Relaxed structures from a DFT study of the aqueous equilibrium [Ti(C6H5O7)(OH)(H2O)2] ⇌ [Ti(C6H5O7)(OH)2(H2O)]⁻ + H⁺; ligand, in any protonation state: citrate

They can include metastable forms and fragments. Learned potentials proposed many of the starting structures.

A dissolved species with 12 outer waters (6 C, 34 H, 22 O and 1 Ti atoms, singlet), relaxed in B3LYP-D4 in a continuum of water:
63
pbc="F F F"
Ti -0.294 0.758 -0.707
O -0.641 -1.001 -0.008
C -0.382 -2.095 -0.85
C 1.063 -2.582 -0.638
C 2.077 -1.474 -0.736
O 1.776 -0.293 -0.958
O 3.313 -1.849 -0.57
C -1.407 -3.208 -0.563
C -1.436 -3.626 0.89
O -1.47 -4.794 1.253
O -1.454 -2.643 1.78
C -0.558 -1.597 -2.307
O -0.657 -0.313 -2.398
O -0.575 -2.375 -3.263
H 1.168 -3.032 0.362
H 1.331 -3.365 -1.363
H -2.412 -2.82 -0.8
H -1.224 -4.085 -1.186
O 0.502 2.099 -1.685
O 0.631 1.192 1.083
O -1.886 1.508 -0.361
H 0.376 2.032 1.562
H 1.319 1.985 -2.225
H -1.274 -1.781 1.292
H 0.785 0.452 1.743
H 3.958 -1.041 -0.57
H -2.613 0.974 0.088
O 1.554 4.206 -0.179
H 1.084 3.557 -0.753
H 2.358 3.713 0.078
O 0.122 3.617 2.039
H 0.654 3.972 1.274
H 0.636 3.831 2.833
O 4.918 0.144 -0.45
H 4.383 0.886 -0.064
H 5.188 0.451 -1.33
O -2.206 5.117 1.959
H -1.384 4.579 2.054
H -2.715 4.94 2.765
O 1.22 -0.802 2.703
H 0.606 -1.552 2.638
H 1.254 -0.588 3.648
O -5.453 2.413 0.77
H -5.69 2.766 1.64
H -4.74 3.015 0.429
O -3.878 0.185 0.768
H -3.668 -0.102 1.671
H -4.52 0.934 0.869
O -0.099 -6.451 -0.68
H 0.759 -6.645 -0.272
H -0.589 -5.95 0.005
O 3.35 2.08 0.672
H 2.465 1.673 0.79
H 3.658 2.267 1.572
O 2.921 1.444 -2.861
H 3.626 2.047 -2.581
H 2.877 0.765 -2.159
O 0.281 -5.137 -3.205
H 0.14 -5.528 -2.317
H -0.022 -4.209 -3.135
O -3.364 3.875 -0.231
H -2.765 3.107 -0.362
H -2.977 4.353 0.54

A dissolved species with 12 outer waters (6 C, 34 H, 22 O and 1 Ti atoms, singlet), relaxed in B3LYP-D4 in a continuum of water:
63
pbc="F F F"
Ti 0.058 0.298 -0.306
O -0.433 -1.247 0.638
C -0.08 -2.489 0.114
C 1.3 -2.903 0.666
C 2.346 -1.835 0.456
O 2.087 -0.678 0.113
O 3.579 -2.217 0.665
C -1.19 -3.518 0.447
C -1.656 -3.341 1.876
O -1.213 -3.997 2.808
O -2.574 -2.409 2.11
C 0.024 -2.316 -1.427
O 0.077 -1.079 -1.79
O 0.071 -3.279 -2.197
H 1.22 -3.069 1.754
H 1.651 -3.845 0.221
H -2.036 -3.352 -0.233
H -0.817 -4.54 0.314
O 1.2 1.51 -1.091
O 0.239 1.148 1.567
O -1.599 1.01 -0.691
H 0.197 2.164 1.608
H 2.136 1.616 -0.788
H -2.873 -1.888 1.297
H -0.376 0.77 2.262
H 4.225 -1.449 0.467
H -2.349 0.467 -0.338
O 0.612 4.028 -1.964
H 0.808 3.078 -1.77
H -0.264 4.149 -1.542
O -1.354 0.04 3.392
H -2.103 0.593 3.662
H -1.759 -0.767 3.02
O -3.473 -0.847 0.181
H -4.351 -0.536 0.449
H -3.597 -1.246 -0.731
O -1.744 3.742 -0.417
H -2.649 4.086 -0.406
H -1.818 2.763 -0.528
O 3.64 2.07 0.115
H 3.425 3.026 0.066
H 3.385 1.806 1.033
O 5.219 -0.288 0.022
H 5.962 -0.164 0.633
H 4.769 0.585 -0.019
O 0.149 3.746 1.599
H -0.565 3.888 0.935
H 0.965 4.081 1.164
O -2.505 -4.099 -2.977
H -1.564 -3.911 -2.78
H -2.531 -4.278 -3.929
O -3.742 -1.703 -2.321
H -3.255 -0.983 -2.785
H -3.293 -2.543 -2.575
O -2.414 0.541 -3.342
H -1.643 0.31 -3.881
H -2.04 0.786 -2.466
O 2.374 4.573 0.064
H 2.709 5.481 0.096
H 1.79 4.525 -0.737
O 2.861 1.123 2.585
H 2.861 1.771 3.306
H 1.919 1.04 2.322

A dissolved species with 12 outer waters (6 C, 36 H, 23 O and 1 Ti atoms, singlet), relaxed in B3LYP-D4 in a continuum of water:
66
pbc="F F F"
Ti 0.297 2.004 0.136
O 0.379 -0.009 -0.051
C 1.336 -0.693 0.719
C 0.794 -2.032 1.227
C -0.422 -1.991 2.121
O -0.943 -3.16 2.428
O -0.928 -0.967 2.571
C 2.599 -0.96 -0.154
C 2.26 -1.742 -1.399
O 2.867 -2.745 -1.759
O 1.235 -1.286 -2.103
C 1.805 0.248 1.849
O 1.472 1.485 1.661
O 2.481 -0.149 2.799
H 1.579 -2.579 1.77
H 0.535 -2.663 0.364
H 3.366 -1.491 0.416
H 3.005 0.011 -0.48
O -0.072 3.761 0.54
O -1.261 1.827 -1.264
O 1.543 2.346 -1.098
O -1.263 1.528 1.564
H -0.46 -3.95 2
H 0.758 -0.605 -1.526
H -0.857 4.112 1.031
H -1.675 0.925 -1.316
H -1.026 2.128 -2.192
H 1.762 1.924 -1.973
H -1.168 0.612 1.911
H -2.238 1.72 1.526
O -2.402 4.81 1.498
H -2.766 4.381 2.287
H -2.89 4.404 0.744
O -0.08 5.067 -1.944
H -0.081 4.657 -1.046
H -0.805 5.709 -1.928
O 1.05 -5.019 -1.223
H 1.676 -4.306 -1.453
H 0.293 -4.878 -1.813
O -3.767 -0.963 1.239
H -3.128 -1.093 1.96
H -3.199 -0.949 0.433
O -2.053 -0.719 -0.909
H -2.015 -1.371 -1.624
H -1.148 -0.703 -0.505
O -0.513 2.913 -3.545
H -1.191 3.088 -4.215
H -0.354 3.776 -3.076
O 3.979 -2.53 2.83
H 3.629 -3.053 3.566
H 3.418 -1.722 2.808
O 1.805 1.365 -3.577
H 0.958 1.823 -3.772
H 1.577 0.425 -3.488
O 0.273 -5.211 1.402
H 0.542 -5.119 0.453
H -0.279 -6.007 1.44
O -3.939 1.799 1.553
H -4.059 2.263 0.7
H -4.051 0.837 1.373
O -3.488 3.438 -0.651
H -3.903 3.809 -1.444
H -2.708 2.928 -0.961
O 4.099 -4.187 0.527
H 4.012 -3.571 1.286
H 3.744 -3.699 -0.239

A dissolved species with 12 outer waters (6 C, 36 H, 23 O and 1 Ti atoms, singlet), relaxed in B3LYP-D4 in a continuum of water:
66
pbc="F F F"
Ti -0.179 1.703 -0.268
O 0.483 -0.077 0.03
C 1.486 -0.323 0.972
C 1.317 -1.686 1.644
C 0.017 -1.876 2.389
O -0.163 -3.038 2.977
O -0.854 -1.014 2.486
C 2.888 -0.225 0.279
C 2.835 -0.828 -1.106
O 3.109 -2.003 -1.329
O 2.476 -0.036 -2.099
C 1.435 0.842 1.984
O 0.831 1.883 1.505
O 1.961 0.781 3.095
H 2.134 -1.853 2.362
H 1.401 -2.484 0.891
H 3.643 -0.754 0.874
H 3.176 0.831 0.193
O -0.825 3.404 0.027
O -1.396 1.147 -1.792
O 1.165 2.094 -1.488
O -1.857 0.982 0.894
H 0.605 -3.686 2.854
H 2.043 0.852 -1.82
H -1.126 3.793 0.861
H -2.089 0.436 -1.691
H -1.052 1.067 -2.737
H 1.007 2.653 -2.295
H -1.529 0.22 1.425
H -2.211 1.634 1.556
O 0.426 1.773 5.284
H 1.033 1.421 4.6
H -0.419 1.289 5.123
O -2.611 2.64 2.87
H -1.79 3.169 3.06
H -3.349 3.267 2.834
O -3.168 -0.35 -4.553
H -3.205 -1.15 -5.099
H -3.183 -0.671 -3.622
O -0.184 3.72 3.356
H 0.259 3.188 2.659
H 0.017 3.204 4.171
O 1.267 -0.969 -4.489
H 1.826 -0.593 -3.78
H 1.033 -1.846 -4.117
O 1.028 -3.217 -2.815
H 1.85 -2.929 -2.363
H 1.141 -4.164 -2.989
O -0.723 0.879 -4.308
H -0.034 0.171 -4.407
H -1.582 0.457 -4.556
O -0.853 -2.258 -0.976
H -0.253 -2.654 -1.646
H -0.355 -1.481 -0.625
O 0.589 3.293 -3.846
H -0.021 4.043 -3.78
H 0.035 2.537 -4.143
O -1.982 0.51 4.609
H -2.337 1.236 4.052
H -1.659 -0.147 3.962
O 1.792 -4.757 2.749
H 1.487 -5.669 2.888
H 2.191 -4.759 1.864
O -2.997 -0.962 -1.851
H -3.741 -1.1 -1.246
H -2.258 -1.561 -1.539

A dissolved species (6 C, 9 H, 10 O and 1 Ti atoms, charge -1, singlet), relaxed in B3LYP-D4 in a continuum of water:
26
pbc="F F F"
Ti -0.905 -0.941 -1.425
O 0.203 0.343 -0.493
C 0.159 0.274 0.917
C 0.649 1.602 1.52
C 1.968 2.109 0.965
O 2.765 2.752 1.632
O 2.205 1.87 -0.319
C 1.023 -0.914 1.392
C 0.747 -2.263 0.734
O 1.243 -3.283 1.22
O 0.015 -2.308 -0.341
C -1.317 0.005 1.305
O -1.996 -0.51 0.344
O -1.745 0.238 2.441
H -0.091 2.388 1.294
H 0.734 1.531 2.611
H 2.082 -0.688 1.182
H 0.937 -1.043 2.48
O -1.95 0.817 -2.168
O -2.348 -1.968 -1.923
O 0.134 -1.04 -2.927
H 1.462 1.278 -0.671
H -2.311 0.753 -3.068
H -1.429 1.636 -2.145
H -3.196 -2.077 -1.466
H 0.961 -0.563 -3.093

A dissolved species (6 C, 9 H, 10 O and 1 Ti atoms, charge -1, singlet), relaxed in B3LYP-D4 in a continuum of water:
26
pbc="F F F"
Ti -1.709 0.18 -1.706
O -0.256 1.137 -0.225
C 0.448 0.13 0.526
C 1.603 -0.357 -0.359
C 1.245 -0.875 -1.75
O 2.124 -1.441 -2.412
O 0.051 -0.686 -2.197
C 0.965 0.786 1.822
C 2.002 0.042 2.652
O 3.017 0.597 3.048
O 1.752 -1.211 2.979
C -0.553 -1.029 0.773
O -1.518 -1.108 -0.046
O -0.363 -1.831 1.71
H 2.302 0.483 -0.501
H 2.159 -1.152 0.158
H 1.41 1.749 1.544
H 0.105 0.989 2.484
O -3.067 0.972 -0.714
O -1.402 1.618 -2.813
O -2.67 -0.966 -2.769
H -0.795 1.683 0.374
H 0.889 -1.536 2.541
H -3.321 0.577 0.134
H -0.789 2.337 -2.593
H -3.626 -1.086 -2.66

A dissolved species (6 C, 11 H, 11 O and 1 Ti atoms, charge -1, singlet), relaxed in B3LYP-D4 in a continuum of water:
29
pbc="F F F"
Ti -1.822 -1.317 0.168
O -0.422 -0.19 0.82
C 0.554 0.414 0.027
C 1.945 -0.169 0.413
C 3.203 0.531 -0.076
O 4.171 0.687 0.657
O 3.258 0.933 -1.335
C 0.554 1.938 0.275
C -0.803 2.568 0.111
O -1.582 2.307 -0.791
O -1.074 3.477 1.047
C 0.235 0.045 -1.442
O -0.765 -0.72 -1.595
O 0.97 0.446 -2.373
H 1.994 -0.193 1.509
H 2.004 -1.21 0.056
H 1.222 2.449 -0.437
H 0.934 2.135 1.286
O -0.102 -2.892 0.278
O -3.147 -0.038 -0.029
O -2.545 -2.637 -0.976
O -2.381 -2.005 1.81
H 2.377 0.78 -1.826
H -1.943 3.886 0.867
H 0.502 -2.771 1.028
H -0.417 -3.807 0.341
H -2.845 0.872 -0.2
H -2.155 -2.777 -1.851
H -1.919 -2.742 2.239

A dissolved species (6 C, 9 H, 10 O and 1 Ti atoms, charge -1, singlet), relaxed in B3LYP-D4 in a continuum of water:
26
pbc="F F F"
Ti 0.754 -0.568 1.763
O 1.198 -0.04 0.041
C 0.147 0.156 -0.88
C -0.494 1.534 -0.62
C -0.92 1.815 0.819
O -0.534 1.011 1.755
O -1.608 2.818 1.052
C 0.752 0.069 -2.299
C -0.095 0.527 -3.476
O -1.325 0.058 -3.575
O 0.352 1.275 -4.336
C -0.897 -0.958 -0.595
O -0.816 -1.471 0.561
O -1.753 -1.27 -1.454
H -1.37 1.691 -1.266
H 0.244 2.308 -0.888
H 1.664 0.678 -2.3
H 1.045 -0.976 -2.494
O -0.578 -1.026 3.395
O 1.406 -2.296 1.949
O 2.08 0.258 2.721
H -1.565 -0.519 -2.763
H -0.23 -1.578 4.114
H -1.034 -0.274 3.809
H 0.929 -3.055 1.581
H 2.646 -0.166 3.385

A dissolved species (6 C, 9 H, 10 O and 1 Ti atoms, charge -1, singlet), relaxed in B3LYP-D4 in a continuum of water:
26
pbc="F F F"
Ti 0.457 1.719 0.707
O 0.523 0.14 -0.41
C -0.406 -0.871 -0.087
C -1.788 -0.483 -0.653
C -2.267 0.936 -0.362
O -1.45 1.787 0.185
O -3.421 1.254 -0.667
C 0.071 -2.222 -0.65
C 0.474 -2.199 -2.114
O 0.342 -3.164 -2.851
O 1.038 -1.084 -2.56
C -0.485 -0.926 1.459
O -0.047 0.146 2.02
O -0.959 -1.899 2.054
H -2.561 -1.182 -0.301
H -1.762 -0.571 -1.752
H -0.692 -2.997 -0.51
H 0.973 -2.538 -0.097
O 2.465 1.17 1.349
O 1.219 2.855 -0.5
O 0.215 2.843 2.15
H 1.003 -0.394 -1.819
H 3.033 1.907 1.63
H 2.484 0.527 2.077
H 1.685 2.628 -1.319
H -0.144 2.619 3.021

A dissolved species (6 C, 9 H, 10 O and 1 Ti atoms, charge -1, singlet), relaxed in B3LYP-D4 in a continuum of water:
26
pbc="F F F"
Ti 0.658 -1.96 0.861
O -0.239 -0.545 -0.124
C 0.3 0.756 -0.24
C -0.776 1.803 0.077
C -1.391 1.623 1.441
O -0.791 1.236 2.427
O -2.682 1.968 1.474
C 0.843 0.958 -1.676
C -0.128 0.586 -2.784
O -0.145 1.155 -3.865
O -0.938 -0.435 -2.544
C 1.502 0.847 0.729
O 1.805 -0.292 1.252
O 2.108 1.903 0.92
H -0.327 2.81 0.056
H -1.565 1.784 -0.687
H 1.718 0.299 -1.815
H 1.175 1.992 -1.831
O -0.613 -3.118 0.218
O 2.19 -2.78 0.218
O 0.413 -2.185 2.681
H -1.294 -2.972 -0.456
H -3.02 1.883 2.386
H -0.134 -2.917 3.007
H -0.801 -0.723 -1.58
H 2.13 -3.677 -0.146

A dissolved species (6 C, 11 H, 11 O and 1 Ti atoms, charge -1, singlet), relaxed in B3LYP-D4 in a continuum of water:
29
pbc="F F F"
Ti 0.014 0.178 2.039
O 0.23 -0.55 0.336
C -0.051 -0.21 -0.987
C -1.279 0.734 -1.019
C -1.144 1.947 -0.117
O -0.771 1.741 1.114
O -1.412 3.08 -0.528
C -0.373 -1.546 -1.716
C -1.104 -1.514 -3.05
O -2.05 -2.263 -3.275
O -0.667 -0.69 -3.978
C 1.167 0.515 -1.643
O 2.073 0.984 -0.915
O 1.165 0.619 -2.906
H -1.491 1.074 -2.039
H -2.145 0.155 -0.657
H 0.569 -2.098 -1.875
H -0.992 -2.138 -1.03
O 1.209 -1.44 2.876
O 0.152 1.191 3.601
O -1.474 -0.783 2.538
O 2.038 0.888 1.66
H 0.113 -0.11 -3.6
H 0.875 -2.34 2.724
H 2.142 -1.446 2.604
H 0.634 2.022 3.721
H -1.82 -0.696 3.44
H 2.106 0.949 0.652
H 2.288 1.747 2.03

A dissolved species (6 C, 9 H, 10 O and 1 Ti atoms, charge -1, singlet), relaxed in B3LYP-D4 in a continuum of water:
26
pbc="F F F"
Ti 1.513 -0.195 -0.39
O 0.109 -0.692 0.637
C -0.94 0.263 0.723
C -2.245 -0.475 0.98
C -2.6 -1.513 -0.102
O -1.907 -1.573 -1.164
O -3.596 -2.243 0.135
C -0.535 1.254 1.828
C 0.881 1.831 1.709
O 1.212 2.77 2.432
O 1.723 1.301 0.855
C -0.995 1.038 -0.622
O 0.09 0.929 -1.322
O -1.959 1.735 -0.929
H -2.185 -0.99 1.951
H -3.077 0.243 1.051
H -1.239 2.098 1.883
H -0.578 0.734 2.799
O 0.713 -1.582 -1.846
O 2.686 0.775 -1.872
O 2.866 -1.326 -0.015
H -0.262 -1.643 -1.626
H 1.064 -2.485 -1.794
H 2.271 1.277 -2.592
H 3.484 0.353 -2.23
H 3.507 -1.883 -0.481
